Relaxed crystal structures

TlTcO3 (Pm-3m), relaxed in r2SCAN:
{"group": "Pm-3m", "cell": {"a": 3.952}, "sites": [["Tl", "1a", 0, 0, 0], ["Tc", "1b", 0.5, 0.5, 0.5], ["O", "3c", 0, 0.5, 0.5]]}

Ac5Tc2O12 (C2/m), relaxed in r2SCAN:
{"group": "C2/m", "cell": {"a": 13.408, "b": 6.021, "c": 8.161, "beta": 107.53}, "sites": [["Ac", "2a", 0, 0, 0], ["Ac", "4i", 0.313, 0, 0.1477], ["Ac", "4i", 0.3119, 0, 0.6648], ["Tc", "4h", 0, 0.2247, 0.5], ["O", "4i", 0.0009, 0, 0.6819], ["O", "4i", 0.5003, 0, 0.3441], ["O", "8j", 0.1526, 0.2476, 0.5745], ["O", "8j", 0.1564, 0.2502, 0.0805]]}

Sr3TcO6 (P21/c), relaxed in r2SCAN:
{"group": "P2_1/c", "cell": {"a": 5.774, "b": 6.05, "c": 10.101, "beta": 124.25}, "sites": [["Sr", "2a", 0, 0, 0], ["Sr", "4e", 0.2603, 0.054, 0.748], ["Tc", "2d", 0.5, 0, 0.5], ["O", "4e", 0.1828, 0.0443, 0.2814], ["O", "4e", 0.2732, 0.6684, 0.0413], ["O", "4e", 0.3955, 0.2329, 0.0625]]}

CsTcO4 (I41/a), relaxed in r2SCAN:
{"group": "I4_1/a", "origin": 2, "cell": {"a": 5.941, "c": 14.467}, "sites": [["Cs", "4a", 0, 0.25, 0.125], ["Tc", "4b", 0, 0.25, 0.625], ["O", "16f", 0.0629, 0.022, 0.6929]]}

CaTcO3 (Pnma), relaxed in r2SCAN:
{"group": "Pnma", "cell": {"a": 5.558, "b": 7.721, "c": 5.397}, "sites": [["Ca", "4c", 0.0538, 0.25, 0.4869], ["Tc", "4a", 0, 0, 0], ["O", "4c", 0.4726, 0.25, 0.5928], ["O", "8d", 0.2041, 0.5478, 0.7007]]}

SrTcO3 (Pnma), relaxed in r2SCAN:
{"group": "Pnma", "cell": {"a": 5.579, "b": 7.903, "c": 5.61}, "sites": [["Sr", "4c", 0.0149, 0.25, 0.4976], ["Tc", "4a", 0, 0, 0], ["O", "4c", 0.4962, 0.25, 0.5496], ["O", "8d", 0.2279, 0.5257, 0.728]]}

BaTcO3 (P63/mmc), relaxed in r2SCAN:
{"group": "P6_3/mmc", "cell": {"a": 5.774, "c": 14.097}, "sites": [["Ba", "2b", 0, 0, 0.25], ["Ba", "4f", "1/3", "2/3", 0.0921], ["Tc", "2a", 0, 0, 0], ["Tc", "4f", "1/3", "2/3", 0.6582], ["O", "6h", 0.511, 0.022, 0.25], ["O", "12k", 0.1654, 0.3308, 0.5806]]}

PbTcO3 (Fd-3m), relaxed in r2SCAN:
{"group": "Fd-3m", "origin": 2, "cell": {"a": 10.371}, "sites": [["Pb", "16c", 0, 0, 0], ["Tc", "16d", 0.5, 0.5, 0.5], ["O", "48f", 0.4293, 0.125, 0.125]]}

PbTcO3 (Imma), relaxed in r2SCAN:
{"group": "Imma", "cell": {"a": 5.619, "b": 7.925, "c": 5.672}, "sites": [["Pb", "4e", 0, 0.25, 0.4929], ["Tc", "4a", 0, 0, 0], ["O", "4e", 0, 0.25, 0.9469], ["O", "8g", 0.25, 0.0303, 0.25]]}

NaTcO4 (I41/a), relaxed in r2SCAN:
{"group": "I4_1/a", "origin": 2, "cell": {"a": 5.296, "c": 11.646}, "sites": [["Na", "4a", 0, 0.25, 0.125], ["Tc", "4b", 0, 0.25, 0.625], ["O", "16f", 0.1328, 0.0169, 0.7079]]}

Ba3TcO6 (C2/m), relaxed in r2SCAN:
{"group": "C2/m", "cell": {"a": 10.425, "b": 6.114, "c": 6.328, "beta": 123.61}, "sites": [["Ba", "2a", 0, 0, 0], ["Ba", "4i", 0.2402, 0, 0.7205], ["Tc", "2d", 0, 0.5, 0.5], ["O", "4i", 0.2999, 0, 0.2092], ["O", "8j", 0.0578, 0.2746, 0.3486]]}
